Relaxed structures from a DFT study of Ru(Me-amd)2(CO)2 adsorbed on Ru(10-15) precovered with 5.9 CO per nm²

They can include metastable forms and reference structures, such as a clean host or a free molecule. Learned potentials proposed many of the starting structures, and made any amorphous part.

A slab (C10O10Ru100), relaxed in rev-vdW-DF2 with the first 50 atoms held:
120
Lattice="14.2115 0 0 -6.4626 11.9131 0 0 0 25" pbc="T T F"
Ru 7.378 0.919 6
Ru 6.086 3.301 6
Ru 4.793 5.684 6
Ru 3.501 8.067 6
Ru 2.208 10.449 6
Ru 0.273 0.148 6.134
Ru -1.02 2.53 6.134
Ru -2.312 4.913 6.134
Ru -3.605 7.296 6.134
Ru -4.897 9.678 6.134
Ru 4.793 1.058 6.803
Ru 3.501 3.441 6.803
Ru 2.208 5.824 6.803
Ru 0.916 8.206 6.803
Ru -0.377 10.589 6.803
Ru 11.899 0.287 6.937
Ru 10.607 2.67 6.937
Ru 9.314 5.053 6.937
Ru 8.022 7.435 6.937
Ru 6.729 9.818 6.937
Ru 2.208 1.198 7.607
Ru 0.916 3.581 7.607
Ru -0.377 5.963 7.607
Ru -1.669 8.346 7.607
Ru -2.962 10.729 7.607
Ru 9.314 0.427 7.741
Ru 8.022 2.81 7.741
Ru 6.729 5.192 7.741
Ru 5.437 7.575 7.741
Ru 4.144 9.957 7.741
Ru -0.377 1.338 8.411
Ru -1.669 3.72 8.411
Ru -2.962 6.103 8.411
Ru -4.254 8.485 8.411
Ru -5.547 10.868 8.411
Ru 6.729 0.567 8.544
Ru 5.437 2.949 8.544
Ru 4.144 5.332 8.544
Ru 2.852 7.714 8.544
Ru 1.559 10.097 8.544
Ru 11.25 1.477 9.214
Ru 9.957 3.86 9.214
Ru 8.665 6.242 9.214
Ru 7.372 8.625 9.214
Ru 6.08 11.008 9.214
Ru 4.144 0.706 9.348
Ru 2.852 3.089 9.348
Ru 1.559 5.471 9.348
Ru 0.267 7.854 9.348
Ru -1.026 10.237 9.348
Ru 8.672 1.621 10.019
Ru 7.376 4.003 10.021
Ru 6.089 6.387 10.021
Ru 4.793 8.768 10.017
Ru 3.503 11.152 10.02
Ru 1.556 0.844 10.127
Ru 0.268 3.229 10.134
Ru -1.031 5.608 10.129
Ru -2.317 7.992 10.135
Ru -3.609 10.374 10.129
Ru 6.074 1.756 10.76
Ru 4.786 4.134 10.77
Ru 3.488 6.527 10.767
Ru 2.202 8.897 10.769
Ru 0.904 11.293 10.778
Ru 13.172 0.979 10.939
Ru 11.87 3.357 10.923
Ru 10.579 5.738 10.922
Ru 9.295 8.126 10.939
Ru 7.99 10.502 10.901
Ru 3.458 1.875 11.592
Ru 2.168 4.264 11.631
Ru 0.871 6.638 11.586
Ru -0.42 9.027 11.628
Ru -1.709 11.415 11.607
Ru 10.572 1.105 11.72
Ru 9.282 3.496 11.709
Ru 7.986 5.879 11.717
Ru 6.702 8.258 11.711
Ru 5.411 10.646 11.707
Ru 0.925 2.046 12.345
Ru -0.402 4.402 12.344
Ru -1.701 6.795 12.345
Ru -2.95 9.195 12.346
Ru -4.291 11.55 12.335
Ru 7.985 1.266 12.467
Ru 6.689 3.614 12.47
Ru 5.412 6.021 12.479
Ru 4.117 8.397 12.461
Ru 2.829 10.783 12.481
Ru 12.606 2.235 13.179
Ru 11.261 4.569 13.183
Ru 10.039 6.968 13.179
Ru 8.714 9.37 13.19
Ru 7.434 11.729 13.189
Ru 4.163 3.823 13.31
Ru 2.887 6.172 13.322
Ru 1.575 8.579 13.311
Ru 0.32 10.949 13.315
Ru 5.439 1.398 13.356
C 11.242 2.93 14.542
C 9.887 5.442 14.546
C 7.352 10.149 14.555
C 4.18 5.366 14.713
C 1.725 10.129 14.652
C 13.37 1.03 14.752
C 4.566 2.482 14.841
C 2.083 7.3 14.84
C 9.455 8.263 14.75
C 6.189 0.292 14.882
O 10.68 2.608 15.514
O 9.311 5.154 15.52
O 6.787 9.849 15.532
O 2.227 10.409 15.678
O 4.637 5.588 15.772
O 13.453 1.131 15.914
O 9.587 8.285 15.911
O 6.24 0.202 16.048
O 4.247 2.432 15.967
O 1.886 7.207 15.991

A slab (C10O10Ru100), relaxed in rev-vdW-DF2 with the first 50 atoms held:
120
Lattice="14.2115 0 0 -6.4626 11.9131 0 0 0 25" pbc="T T F"
Ru 7.378 0.919 6
Ru 6.086 3.301 6
Ru 4.793 5.684 6
Ru 3.501 8.067 6
Ru 2.208 10.449 6
Ru 0.273 0.148 6.134
Ru -1.02 2.53 6.134
Ru -2.312 4.913 6.134
Ru -3.605 7.296 6.134
Ru -4.897 9.678 6.134
Ru 4.793 1.058 6.803
Ru 3.501 3.441 6.803
Ru 2.208 5.824 6.803
Ru 0.916 8.206 6.803
Ru -0.377 10.589 6.803
Ru 11.899 0.287 6.937
Ru 10.607 2.67 6.937
Ru 9.314 5.053 6.937
Ru 8.022 7.435 6.937
Ru 6.729 9.818 6.937
Ru 2.208 1.198 7.607
Ru 0.916 3.581 7.607
Ru -0.377 5.963 7.607
Ru -1.669 8.346 7.607
Ru -2.962 10.729 7.607
Ru 9.314 0.427 7.741
Ru 8.022 2.81 7.741
Ru 6.729 5.192 7.741
Ru 5.437 7.575 7.741
Ru 4.144 9.957 7.741
Ru -0.377 1.338 8.411
Ru -1.669 3.72 8.411
Ru -2.962 6.103 8.411
Ru -4.254 8.485 8.411
Ru -5.547 10.868 8.411
Ru 6.729 0.567 8.544
Ru 5.437 2.949 8.544
Ru 4.144 5.332 8.544
Ru 2.852 7.714 8.544
Ru 1.559 10.097 8.544
Ru 11.25 1.477 9.214
Ru 9.957 3.86 9.214
Ru 8.665 6.242 9.214
Ru 7.372 8.625 9.214
Ru 6.08 11.008 9.214
Ru 4.144 0.706 9.348
Ru 2.852 3.089 9.348
Ru 1.559 5.471 9.348
Ru 0.267 7.854 9.348
Ru -1.026 10.237 9.348
Ru 8.665 1.613 10.026
Ru 7.379 4.009 10.03
Ru 6.089 6.388 10.031
Ru 4.79 8.771 10.017
Ru 3.493 11.147 10.004
Ru 1.562 0.847 10.123
Ru 0.264 3.228 10.123
Ru -1.018 5.618 10.138
Ru -2.319 7.99 10.127
Ru -3.607 10.377 10.13
Ru 0.896 11.307 10.749
Ru 6.085 1.764 10.774
Ru 4.791 4.134 10.754
Ru 3.495 6.517 10.792
Ru 2.188 8.89 10.779
Ru 13.17 0.978 10.928
Ru 11.871 3.356 10.934
Ru 10.589 5.741 10.923
Ru 9.293 8.126 10.929
Ru 7.992 10.504 10.935
Ru 3.461 1.878 11.624
Ru 2.159 4.245 11.606
Ru 0.887 6.655 11.65
Ru -0.422 9.026 11.607
Ru -1.709 11.409 11.617
Ru 10.59 1.111 11.699
Ru 9.287 3.489 11.711
Ru 6.704 8.27 11.713
Ru 5.413 10.654 11.703
Ru 7.972 5.871 11.784
Ru 0.936 2.05 12.337
Ru -0.422 4.393 12.339
Ru -1.664 6.78 12.345
Ru -2.975 9.22 12.341
Ru -4.306 11.557 12.342
Ru 7.947 1.248 12.481
Ru 6.668 3.594 12.48
Ru 5.359 6.018 12.475
Ru 4.109 8.379 12.471
Ru 2.833 10.802 12.563
Ru 11.342 4.548 13.123
Ru 8.703 9.42 13.124
Ru 12.581 2.218 13.203
Ru 9.998 6.965 13.177
Ru 7.423 11.729 13.208
Ru 5.44 1.414 13.31
Ru 4.139 3.818 13.292
Ru 2.846 6.176 13.282
Ru 1.579 8.57 13.269
Ru 0.241 10.906 13.293
C 8.398 5.995 13.91
C 3.495 11.146 14.311
C 11.25 2.982 14.535
C 7.371 10.19 14.552
C 2.772 7.584 14.707
C 13.305 1.043 14.774
O 7.829 5.613 14.868
C -3.553 7.382 14.918
C 4.347 4.556 15.042
C 5.991 1.792 15.098
C 0.463 10.63 15.161
O 3.878 11.342 15.382
O 10.629 2.817 15.515
O 6.906 9.782 15.547
O 2.975 7.863 15.834
O 13.376 1.098 15.94
O -3.17 7.622 15.98
O 4.517 4.912 16.13
O 6.337 2.01 16.178
O 0.568 10.478 16.302

A slab (C10O10Ru100), relaxed in rev-vdW-DF2 with the first 50 atoms held:
120
Lattice="14.2115 0 0 -6.4626 11.9131 0 0 0 25" pbc="T T F"
Ru 7.378 0.919 6
Ru 6.086 3.301 6
Ru 4.793 5.684 6
Ru 3.501 8.067 6
Ru 2.208 10.449 6
Ru 0.273 0.148 6.134
Ru -1.02 2.53 6.134
Ru -2.312 4.913 6.134
Ru -3.605 7.296 6.134
Ru -4.897 9.678 6.134
Ru 4.793 1.058 6.803
Ru 3.501 3.441 6.803
Ru 2.208 5.824 6.803
Ru 0.916 8.206 6.803
Ru -0.377 10.589 6.803
Ru 11.899 0.287 6.937
Ru 10.607 2.67 6.937
Ru 9.314 5.053 6.937
Ru 8.022 7.435 6.937
Ru 6.729 9.818 6.937
Ru 2.208 1.198 7.607
Ru 0.916 3.581 7.607
Ru -0.377 5.963 7.607
Ru -1.669 8.346 7.607
Ru -2.962 10.729 7.607
Ru 9.314 0.427 7.741
Ru 8.022 2.81 7.741
Ru 6.729 5.192 7.741
Ru 5.437 7.575 7.741
Ru 4.144 9.957 7.741
Ru -0.377 1.338 8.411
Ru -1.669 3.72 8.411
Ru -2.962 6.103 8.411
Ru -4.254 8.485 8.411
Ru -5.547 10.868 8.411
Ru 6.729 0.567 8.544
Ru 5.437 2.949 8.544
Ru 4.144 5.332 8.544
Ru 2.852 7.714 8.544
Ru 1.559 10.097 8.544
Ru 11.25 1.477 9.214
Ru 9.957 3.86 9.214
Ru 8.665 6.242 9.214
Ru 7.372 8.625 9.214
Ru 6.08 11.008 9.214
Ru 4.144 0.706 9.348
Ru 2.852 3.089 9.348
Ru 1.559 5.471 9.348
Ru 0.267 7.854 9.348
Ru -1.026 10.237 9.348
Ru 8.673 1.62 10.017
Ru 7.377 4.004 10.018
Ru 6.088 6.389 10.021
Ru 4.792 8.769 10.021
Ru 3.504 11.151 10.023
Ru 1.555 0.841 10.126
Ru 0.268 3.231 10.134
Ru -1.027 5.606 10.13
Ru -2.32 7.993 10.132
Ru -3.609 10.377 10.131
Ru 6.074 1.762 10.767
Ru 4.785 4.134 10.768
Ru 3.489 6.529 10.771
Ru 2.197 8.902 10.761
Ru 0.91 11.283 10.775
Ru 13.17 0.979 10.938
Ru 11.872 3.357 10.924
Ru 10.579 5.736 10.922
Ru 9.295 8.126 10.939
Ru 7.991 10.501 10.901
Ru 3.451 1.876 11.585
Ru 2.167 4.265 11.631
Ru 0.875 6.647 11.596
Ru -0.413 9.021 11.605
Ru -1.709 11.407 11.627
Ru 10.576 1.099 11.72
Ru 9.282 3.498 11.707
Ru 7.989 5.882 11.714
Ru 6.697 8.258 11.714
Ru 5.408 10.649 11.709
Ru 0.928 2.049 12.343
Ru -0.405 4.401 12.346
Ru -1.7 6.793 12.343
Ru -2.951 9.197 12.346
Ru -4.29 11.549 12.336
Ru 7.996 1.256 12.479
Ru 6.697 3.635 12.459
Ru 5.413 6.018 12.48
Ru 4.096 8.406 12.472
Ru 2.825 10.768 12.469
Ru 12.608 2.235 13.18
Ru 11.262 4.569 13.184
Ru 10.036 6.968 13.18
Ru 8.716 9.371 13.189
Ru 7.434 11.729 13.188
Ru 5.47 1.405 13.313
Ru 4.162 3.813 13.32
Ru 2.898 6.171 13.309
Ru 0.3 10.972 13.312
Ru 1.554 8.553 13.361
C 11.249 2.936 14.547
C 9.887 5.441 14.547
C 7.35 10.15 14.552
C 6.835 0.675 14.662
C 4.229 5.347 14.695
C 13.379 1.033 14.751
C 4.67 2.53 14.841
C 9.454 8.25 14.751
C 2.045 7.269 14.855
C 0.939 9.755 14.88
O 10.695 2.614 15.523
O 9.31 5.152 15.52
O 6.784 9.848 15.528
O 7.337 0.928 15.695
O 4.683 5.616 15.745
O 13.469 1.137 15.912
O 9.576 8.281 15.913
O 4.486 2.418 15.993
O 1.878 7.04 15.992
O 0.815 9.815 16.043

A slab (C10O10Ru100), relaxed in rev-vdW-DF2 with the first 50 atoms held:
120
Lattice="14.2115 0 0 -6.4626 11.9131 0 0 0 25" pbc="T T F"
Ru 7.378 0.919 6
Ru 6.086 3.301 6
Ru 4.793 5.684 6
Ru 3.501 8.067 6
Ru 2.208 10.449 6
Ru 0.273 0.148 6.134
Ru -1.02 2.53 6.134
Ru -2.312 4.913 6.134
Ru -3.605 7.296 6.134
Ru -4.897 9.678 6.134
Ru 4.793 1.058 6.803
Ru 3.501 3.441 6.803
Ru 2.208 5.824 6.803
Ru 0.916 8.206 6.803
Ru -0.377 10.589 6.803
Ru 11.899 0.287 6.937
Ru 10.607 2.67 6.937
Ru 9.314 5.053 6.937
Ru 8.022 7.435 6.937
Ru 6.729 9.818 6.937
Ru 2.208 1.198 7.607
Ru 0.916 3.581 7.607
Ru -0.377 5.963 7.607
Ru -1.669 8.346 7.607
Ru -2.962 10.729 7.607
Ru 9.314 0.427 7.741
Ru 8.022 2.81 7.741
Ru 6.729 5.192 7.741
Ru 5.437 7.575 7.741
Ru 4.144 9.957 7.741
Ru -0.377 1.338 8.411
Ru -1.669 3.72 8.411
Ru -2.962 6.103 8.411
Ru -4.254 8.485 8.411
Ru -5.547 10.868 8.411
Ru 6.729 0.567 8.544
Ru 5.437 2.949 8.544
Ru 4.144 5.332 8.544
Ru 2.852 7.714 8.544
Ru 1.559 10.097 8.544
Ru 11.25 1.477 9.214
Ru 9.957 3.86 9.214
Ru 8.665 6.242 9.214
Ru 7.372 8.625 9.214
Ru 6.08 11.008 9.214
Ru 4.144 0.706 9.348
Ru 2.852 3.089 9.348
Ru 1.559 5.471 9.348
Ru 0.267 7.854 9.348
Ru -1.026 10.237 9.348
Ru 8.668 1.611 10.013
Ru 7.378 4.007 10.026
Ru 6.088 6.387 10.021
Ru 4.783 8.767 10.019
Ru 3.497 11.146 10.003
Ru 1.555 0.841 10.122
Ru 0.274 3.234 10.135
Ru -1.023 5.607 10.123
Ru -2.32 7.994 10.125
Ru -3.601 10.379 10.132
Ru 2.212 8.897 10.747
Ru 6.075 1.769 10.772
Ru 4.79 4.13 10.768
Ru 3.498 6.516 10.796
Ru 0.887 11.291 10.782
Ru 13.172 0.979 10.938
Ru 11.869 3.353 10.923
Ru 10.582 5.736 10.92
Ru 9.291 8.125 10.938
Ru 7.991 10.507 10.899
Ru 3.446 1.875 11.581
Ru 2.182 4.271 11.643
Ru 0.873 6.638 11.617
Ru -0.421 9.033 11.606
Ru -1.69 11.414 11.648
Ru 10.584 1.116 11.702
Ru 9.283 3.499 11.705
Ru 7.991 5.879 11.718
Ru 6.7 8.255 11.717
Ru 5.431 10.655 11.69
Ru 0.928 2.049 12.338
Ru -0.416 4.396 12.348
Ru -1.685 6.799 12.33
Ru -4.284 11.551 12.33
Ru -2.955 9.188 12.354
Ru 7.982 1.263 12.464
Ru 6.684 3.617 12.479
Ru 5.406 6.027 12.477
Ru 4.093 8.363 12.475
Ru 2.845 10.79 12.562
Ru 12.603 2.227 13.182
Ru 11.266 4.572 13.182
Ru 10.047 6.956 13.182
Ru 8.713 9.39 13.181
Ru 7.435 11.733 13.194
Ru 2.878 6.209 13.273
Ru 1.561 8.527 13.28
Ru 0.305 10.928 13.267
Ru 5.446 1.389 13.357
Ru 4.152 3.801 13.352
C 3.479 11.115 14.325
C 11.183 2.927 14.502
C 9.984 5.54 14.629
C 7.409 10.129 14.582
C -4.492 8.392 14.681
C 6.456 0.498 14.794
C 13.276 0.99 14.761
C 4.471 2.429 14.843
C 3.978 5.17 14.777
C 1.756 8.496 15.172
O 10.578 2.578 15.439
O 3.847 11.296 15.403
O 6.862 9.847 15.575
O 9.524 5.275 15.669
O -4.199 8.532 15.807
O 6.833 0.346 15.897
O 13.302 1.056 15.928
O 4.094 5.53 15.891
O 4.173 2.27 15.966
O 1.867 8.48 16.322

A slab (C20H18N4O12Ru101), relaxed in rev-vdW-DF2 with the first 50 atoms held:
155
Lattice="14.2115 0 0 -6.4626 11.9131 0 0 0 25" pbc="T T F"
Ru 7.378 0.919 6
Ru 6.086 3.301 6
Ru 4.793 5.684 6
Ru 3.501 8.067 6
Ru 2.208 10.449 6
Ru 0.273 0.148 6.134
Ru -1.02 2.53 6.134
Ru -2.312 4.913 6.134
Ru -3.605 7.296 6.134
Ru -4.897 9.678 6.134
Ru 4.793 1.058 6.803
Ru 3.501 3.441 6.803
Ru 2.208 5.824 6.803
Ru 0.916 8.206 6.803
Ru -0.377 10.589 6.803
Ru 11.899 0.287 6.937
Ru 10.607 2.67 6.937
Ru 9.314 5.053 6.937
Ru 8.022 7.435 6.937
Ru 6.729 9.818 6.937
Ru 2.208 1.198 7.607
Ru 0.916 3.581 7.607
Ru -0.377 5.963 7.607
Ru -1.669 8.346 7.607
Ru -2.962 10.729 7.607
Ru 9.314 0.427 7.741
Ru 8.022 2.81 7.741
Ru 6.729 5.192 7.741
Ru 5.437 7.575 7.741
Ru 4.144 9.957 7.741
Ru -0.377 1.338 8.411
Ru -1.669 3.72 8.411
Ru -2.962 6.103 8.411
Ru -4.254 8.485 8.411
Ru -5.547 10.868 8.411
Ru 6.729 0.567 8.544
Ru 5.437 2.949 8.544
Ru 4.144 5.332 8.544
Ru 2.852 7.714 8.544
Ru 1.559 10.097 8.544
Ru 11.25 1.477 9.214
Ru 9.957 3.86 9.214
Ru 8.665 6.242 9.214
Ru 7.372 8.625 9.214
Ru 6.08 11.008 9.214
Ru 4.144 0.706 9.348
Ru 2.852 3.089 9.348
Ru 1.559 5.471 9.348
Ru 0.267 7.854 9.348
Ru -1.026 10.237 9.348
Ru 8.643 1.603 10.003
Ru 7.346 3.989 9.979
Ru 6.074 6.38 10.009
Ru 4.789 8.788 10.012
Ru 3.506 11.136 10.01
Ru 1.573 0.84 10.141
Ru 0.264 3.222 10.148
Ru -1.02 5.609 10.137
Ru -2.313 7.992 10.139
Ru -3.583 10.371 10.132
Ru 6.082 1.749 10.823
Ru 4.774 4.138 10.81
Ru 3.498 6.527 10.786
Ru 2.187 8.87 10.775
Ru 0.9 11.285 10.78
Ru 11.875 3.369 10.925
Ru 10.587 5.732 10.933
Ru 9.316 8.119 10.926
Ru 8.02 10.537 10.915
Ru 13.187 0.977 10.969
Ru 3.47 1.874 11.627
Ru 2.167 4.242 11.593
Ru -0.416 9.033 11.611
Ru 10.601 1.111 11.673
Ru 9.305 3.462 11.702
Ru 7.981 5.93 11.688
Ru 0.865 6.655 11.678
Ru 6.707 8.253 11.705
Ru -1.667 11.443 11.656
Ru 5.42 10.641 11.789
Ru 0.924 2.036 12.339
Ru -1.732 6.772 12.323
Ru -0.466 4.358 12.39
Ru -3 9.064 12.445
Ru -4.259 11.54 12.411
Ru 7.99 1.237 12.511
Ru 5.404 6.076 12.46
Ru 4.146 8.393 12.467
Ru 2.786 10.779 12.561
Ru 6.728 3.652 12.653
Ru 8.635 9.27 13.075
Ru 12.511 2.121 13.194
C 8.436 4.616 13.187
Ru 9.918 6.925 13.171
Ru 7.43 11.691 13.161
Ru 4.203 3.813 13.344
Ru 11.194 4.479 13.293
Ru 1.629 8.615 13.288
Ru 0.221 10.896 13.314
Ru 5.465 1.401 13.381
C 10.359 2.366 13.4
Ru 2.892 6.23 13.395
C 1.002 5.662 13.531
C 6.089 10.338 13.803
O 9.501 1.984 14.225
O 9.167 5.052 14.168
C 5.897 4.173 14.432
O 0.252 5.134 14.355
H -0.615 8.716 14.444
C 3.128 11.08 14.398
C -4.435 11.422 14.427
N -2.717 8.746 14.563
H -1.356 7.092 14.651
Ru -2.542 10.934 14.743
C 2.822 7.727 14.755
N 9.14 8.263 14.777
O 5.701 9.791 14.785
C 12.732 1.337 14.917
C 3.329 5.014 14.885
C -2.292 4.355 15.042
C -1.419 8.164 14.951
C -3.777 7.941 15.107
O -5.451 11.664 15.077
N 4.62 0.934 15.206
H 7.093 8.125 15.215
N -0.252 11.154 15.247
C 5.988 0.663 15.373
O 6.235 4.564 15.505
O 3.338 11.27 15.52
H 2.919 2.062 15.669
C 8.044 7.821 15.66
H 8.032 6.728 15.785
O 3.012 8.04 15.88
O 12.714 1.022 16.034
O 3.2 4.774 16.028
H -1.261 8.212 16.039
H 7.923 1.276 16.07
C 3.896 1.825 16.11
O -1.944 4.288 16.144
H 6.678 2.522 16.229
H 0.566 9.441 16.173
C 6.864 1.447 16.303
H 4.449 2.755 16.287
H 9.919 6.34 16.45
H -2.572 6.699 16.442
C -3.561 7.152 16.375
C 0.382 10.495 16.399
C -2.995 10.654 16.519
H 8.145 8.309 16.642
H 1.352 10.953 16.632
H 3.732 1.321 17.077
H -3.695 7.811 17.251
H -0.266 10.569 17.29
H 6.684 1.144 17.351
O -3.348 10.451 17.605

A slab (C20H18N4O12Ru101), relaxed in rev-vdW-DF2 with the first 50 atoms held:
155
Lattice="14.2115 0 0 -6.4626 11.9131 0 0 0 25" pbc="T T F"
Ru 7.378 0.919 6
Ru 6.086 3.301 6
Ru 4.793 5.684 6
Ru 3.501 8.067 6
Ru 2.208 10.449 6
Ru 0.273 0.148 6.134
Ru -1.02 2.53 6.134
Ru -2.312 4.913 6.134
Ru -3.605 7.296 6.134
Ru -4.897 9.678 6.134
Ru 4.793 1.058 6.803
Ru 3.501 3.441 6.803
Ru 2.208 5.824 6.803
Ru 0.916 8.206 6.803
Ru -0.377 10.589 6.803
Ru 11.899 0.287 6.937
Ru 10.607 2.67 6.937
Ru 9.314 5.053 6.937
Ru 8.022 7.435 6.937
Ru 6.729 9.818 6.937
Ru 2.208 1.198 7.607
Ru 0.916 3.581 7.607
Ru -0.377 5.963 7.607
Ru -1.669 8.346 7.607
Ru -2.962 10.729 7.607
Ru 9.314 0.427 7.741
Ru 8.022 2.81 7.741
Ru 6.729 5.192 7.741
Ru 5.437 7.575 7.741
Ru 4.144 9.957 7.741
Ru -0.377 1.338 8.411
Ru -1.669 3.72 8.411
Ru -2.962 6.103 8.411
Ru -4.254 8.485 8.411
Ru -5.547 10.868 8.411
Ru 6.729 0.567 8.544
Ru 5.437 2.949 8.544
Ru 4.144 5.332 8.544
Ru 2.852 7.714 8.544
Ru 1.559 10.097 8.544
Ru 11.25 1.477 9.214
Ru 9.957 3.86 9.214
Ru 8.665 6.242 9.214
Ru 7.372 8.625 9.214
Ru 6.08 11.008 9.214
Ru 4.144 0.706 9.348
Ru 2.852 3.089 9.348
Ru 1.559 5.471 9.348
Ru 0.267 7.854 9.348
Ru -1.026 10.237 9.348
Ru 8.652 1.604 9.996
Ru 7.351 3.98 9.986
Ru 6.054 6.37 10.001
Ru 4.763 8.763 9.994
Ru 3.474 11.146 9.998
Ru 1.567 0.84 10.138
Ru 0.281 3.229 10.13
Ru -1.013 5.614 10.131
Ru -2.312 8.002 10.142
Ru -3.591 10.368 10.136
Ru 6.059 1.753 10.807
Ru 4.792 4.124 10.821
Ru 3.492 6.529 10.79
Ru 2.206 8.881 10.789
Ru 0.896 11.276 10.774
Ru 11.873 3.376 10.946
Ru 10.581 5.738 10.9
Ru 9.312 8.144 10.945
Ru 8.015 10.53 10.921
Ru 13.179 0.968 10.954
Ru 3.467 1.843 11.619
Ru 2.177 4.262 11.634
Ru 0.858 6.665 11.614
Ru -0.396 9.046 11.635
Ru 10.598 1.127 11.679
Ru 9.322 3.459 11.701
Ru 7.978 5.918 11.693
Ru 6.753 8.238 11.69
Ru 5.412 10.711 11.708
Ru -1.688 11.436 11.662
Ru -0.42 4.41 12.332
Ru -1.708 6.735 12.32
Ru 0.843 2.01 12.351
Ru -4.273 11.543 12.404
Ru 8.019 1.234 12.547
Ru 5.417 6.024 12.543
Ru -2.986 9.067 12.464
Ru 4.206 8.459 12.646
Ru 2.783 10.766 12.594
Ru 6.786 3.671 12.673
Ru 12.568 2.178 13.216
Ru 11.297 4.545 13.189
C 8.527 4.608 13.195
Ru 9.927 6.903 13.169
Ru 8.663 9.27 13.166
C 5.926 9.408 13.177
Ru 7.397 11.756 13.243
Ru 4.181 3.783 13.285
Ru 1.533 8.564 13.276
Ru 0.201 10.926 13.319
Ru 5.455 1.459 13.371
Ru 2.846 6.177 13.384
C 2.129 4.28 13.731
C 8.823 1.617 14.217
O 9.294 5.001 14.17
C 4.512 7.19 14.24
O 6.683 9.777 14.155
C 5.889 4.299 14.37
C 3.261 10.608 14.42
C -4.476 11.357 14.421
O 1.345 3.673 14.459
H -0.57 8.814 14.505
H -1.2 7.145 14.616
N -2.666 8.707 14.562
C 12.557 0.883 14.701
Ru -2.609 10.883 14.748
C 12.085 3.564 14.754
C 1.727 6.986 14.755
N 9.216 8.174 14.824
C -1.352 8.195 14.965
N 4.43 0.926 15.099
C -3.685 7.841 15.079
O -5.48 11.702 15.06
O 9.309 1.865 15.241
N -0.302 11.29 15.243
O 4.961 7.285 15.338
C 5.788 0.764 15.414
H 2.597 1.895 15.423
O 6.146 4.623 15.485
H 7.22 8.156 15.479
O 3.535 10.541 15.546
O 12.268 0.52 15.773
H 8.077 6.631 15.782
O 1.222 7.073 15.819
C 8.179 7.726 15.773
C 3.592 1.844 15.876
H 4.024 2.858 15.909
O -1.984 3.67 15.918
H -2.462 6.373 16.133
H -1.228 8.205 16.058
H 0.625 9.62 16.143
C -3.385 6.946 16.259
H 6.191 2.621 16.439
H 10.02 6.219 16.399
C 0.405 10.668 16.373
C 6.398 1.551 16.536
C -3.019 10.607 16.537
H 7.483 1.424 16.583
H 1.36 11.173 16.573
H 8.433 8.082 16.783
H 3.491 1.474 16.911
H -3.297 7.545 17.183
H -0.213 10.71 17.286
H 5.974 1.21 17.499
O -3.362 10.38 17.622
